Relaxed surfaces of AcPd4Au (Cmmm)

Miller indices refer to the conventional cell with roughly a = 5.4 Å, b = 9.7 Å, c = 4.5 Å. A slab's termination, or an adsorbate's site, needn't be the most stable one. Unless it was free, the lattice is the bulk crystal's, which may come from another functional.

A (010) slab (2 Ac, 2 Au and 8 Pd atoms), relaxed in RPBE with the first 6 atoms held:
12
Lattice="4.6037 0 0 0 5.5259 0 0 0 23.7882" pbc="T T F"
Au 2.302 2.763 6.599
Ac 0 0 6.952
Pd 0 2.763 8.229
Pd 2.302 1.381 9.065
Pd 2.302 4.144 9.065
Pd 0 0 9.808
Au 2.302 0 11.504
Ac 0 2.763 11.547
Pd 0 0 13.484
Pd 2.302 1.413 13.847
Pd 2.302 4.113 13.847
Pd 0 2.763 14.417

A (010) slab (2 Ac, 2 Au and 8 Pd atoms), relaxed in RPBE with the first 6 atoms held:
12
Lattice="4.6037 0 0 0 5.5259 0 0 0 23.7882" pbc="T T F"
Pd 0 2.763 6.927
Pd 2.302 1.413 7.471
Pd 2.302 4.113 7.471
Pd 0 0 7.841
Au 2.302 0 9.808
Ac 0 2.763 9.808
Pd 0 0 11.421
Pd 2.302 1.365 12.303
Pd 2.302 4.16 12.303
Pd 0 2.763 13.081
Ac 0 0 14.329
Au 2.302 2.763 14.739

A (010) slab with H added as an adsorbate (4 Ac, 4 Au, 1 H and 16 Pd atoms), relaxed in RPBE with the first 12 atoms held:
25
Lattice="4.6037 5.5259 0 -4.6037 5.5259 0 0 0 23.7882" pbc="T T F"
Au -2.302 2.763 6.599
Au 2.302 2.763 6.599
Ac 0 0 6.952
Ac 0 5.526 6.952
Pd 0 2.763 8.229
Pd 0 8.289 8.229
Pd -2.302 4.144 9.065
Pd 2.302 4.144 9.065
Pd -2.302 6.907 9.065
Pd 2.302 6.907 9.065
Pd 0 0 9.808
Pd 0 5.526 9.808
Au -2.294 5.527 11.502
Au 2.309 5.525 11.502
Ac 0.005 2.763 11.568
Ac -0.008 8.289 11.565
Pd -0.094 5.528 13.443
Pd 4.509 5.524 13.443
Pd -2.386 4.112 13.829
Pd 2.218 6.94 13.829
Pd 2.221 4.134 13.88
Pd -2.383 6.917 13.88
Pd -0.057 8.289 14.437
Pd -0.108 2.763 14.463
H 1.672 2.763 14.934

A (010) slab with H added as an adsorbate (4 Ac, 4 Au, 1 H and 16 Pd atoms), relaxed in RPBE with the first 12 atoms held:
25
Lattice="4.6037 5.5259 0 -4.6037 5.5259 0 0 0 23.7882" pbc="T T F"
Pd 0 2.763 6.927
Pd 0 8.289 6.927
Pd -2.302 4.113 7.471
Pd 2.302 4.113 7.471
Pd -2.302 6.939 7.471
Pd 2.302 6.939 7.471
Pd 0 0 7.841
Pd 0 5.526 7.841
Ac 0 2.763 9.808
Au -2.302 5.526 9.808
Au 2.302 5.526 9.808
Ac 0 8.289 9.808
Pd -0.007 0.013 11.417
Pd 0.007 5.539 11.417
Pd -2.302 4.223 12.319
Pd 2.302 6.924 12.284
Pd -2.302 6.955 12.266
Pd 2.302 4.21 12.428
Pd 0.006 2.81 13.022
Pd -0.006 8.336 13.022
Ac 0.024 0.068 14.334
Ac -0.024 5.594 14.334
Au -2.302 2.793 14.697
Au -2.302 8.175 14.803
H -2.302 7.841 16.407

A (010) slab with H added as an adsorbate (4 Ac, 4 Au, 1 H and 16 Pd atoms), relaxed in RPBE with the first 12 atoms held:
25
Lattice="4.6037 5.5259 0 -4.6037 5.5259 0 0 0 23.7882" pbc="T T F"
Au -2.302 2.763 6.599
Au 2.302 2.763 6.599
Ac 0 0 6.952
Ac 0 5.526 6.952
Pd 0 2.763 8.229
Pd 0 8.289 8.229
Pd -2.302 4.144 9.065
Pd 2.302 4.144 9.065
Pd -2.302 6.907 9.065
Pd 2.302 6.907 9.065
Pd 0 0 9.808
Pd 0 5.526 9.808
Au -2.302 5.519 11.5
Au 2.302 5.533 11.5
Ac 0.006 2.763 11.581
Ac -0.006 8.289 11.581
Pd 0 0 13.417
Pd 0 5.525 13.417
Pd -2.302 4.107 13.829
Pd 2.302 6.943 13.83
Pd 2.302 4.139 13.875
Pd -2.302 6.911 13.878
Pd -0.008 2.762 14.464
Pd 0.008 8.288 14.464
H -2.302 8.287 14.966

A (010) slab with OH added as an adsorbate (4 Ac, 4 Au, 1 H, 1 O and 16 Pd atoms), relaxed in RPBE with the first 12 atoms held:
26
Lattice="4.6037 5.5259 0 -4.6037 5.5259 0 0 0 23.7882" pbc="T T F"
Pd 0 2.763 6.927
Pd 0 8.289 6.927
Pd -2.302 4.113 7.471
Pd 2.302 4.113 7.471
Pd -2.302 6.939 7.471
Pd 2.302 6.939 7.471
Pd 0 0 7.841
Pd 0 5.526 7.841
Ac 0 2.763 9.808
Au -2.302 5.526 9.808
Au 2.302 5.526 9.808
Ac 0 8.289 9.808
Pd -4.582 5.521 11.476
Pd -0.021 5.521 11.476
Pd 2.302 4.121 12.163
Pd 2.302 6.908 12.172
Pd -2.302 4.13 12.335
Pd -2.302 6.892 12.369
Pd -0.001 2.757 13.089
Pd 0.001 8.283 13.089
Ac -4.418 5.523 14.488
Ac -0.185 5.523 14.488
Au 2.302 3.149 14.718
Au 2.302 7.875 14.728
O -2.302 5.449 15.881
H -2.302 4.803 16.61

A (010) slab (4 Ac, 4 Au and 16 Pd atoms), relaxed in RPBE with the first 12 atoms held:
24
Lattice="4.6037 5.5259 0 -4.6037 5.5259 0 0 0 23.7882" pbc="T T F"
Pd 0 2.763 6.927
Pd 0 8.289 6.927
Pd -2.302 4.113 7.471
Pd 2.302 4.113 7.471
Pd -2.302 6.939 7.471
Pd 2.302 6.939 7.471
Pd 0 0 7.841
Pd 0 5.526 7.841
Ac 0 2.763 9.808
Au -2.302 5.526 9.808
Au 2.302 5.526 9.808
Ac 0 8.289 9.808
Pd -4.601 5.525 11.429
Pd -0.002 5.525 11.429
Pd -2.302 4.16 12.314
Pd 2.302 4.157 12.293
Pd -2.302 6.888 12.316
Pd 2.302 6.891 12.295
Pd 0 2.761 13.079
Pd 0 8.287 13.079
Ac 0.004 5.524 14.337
Ac 4.6 5.524 14.337
Au 2.302 2.791 14.738
Au 2.302 8.26 14.738
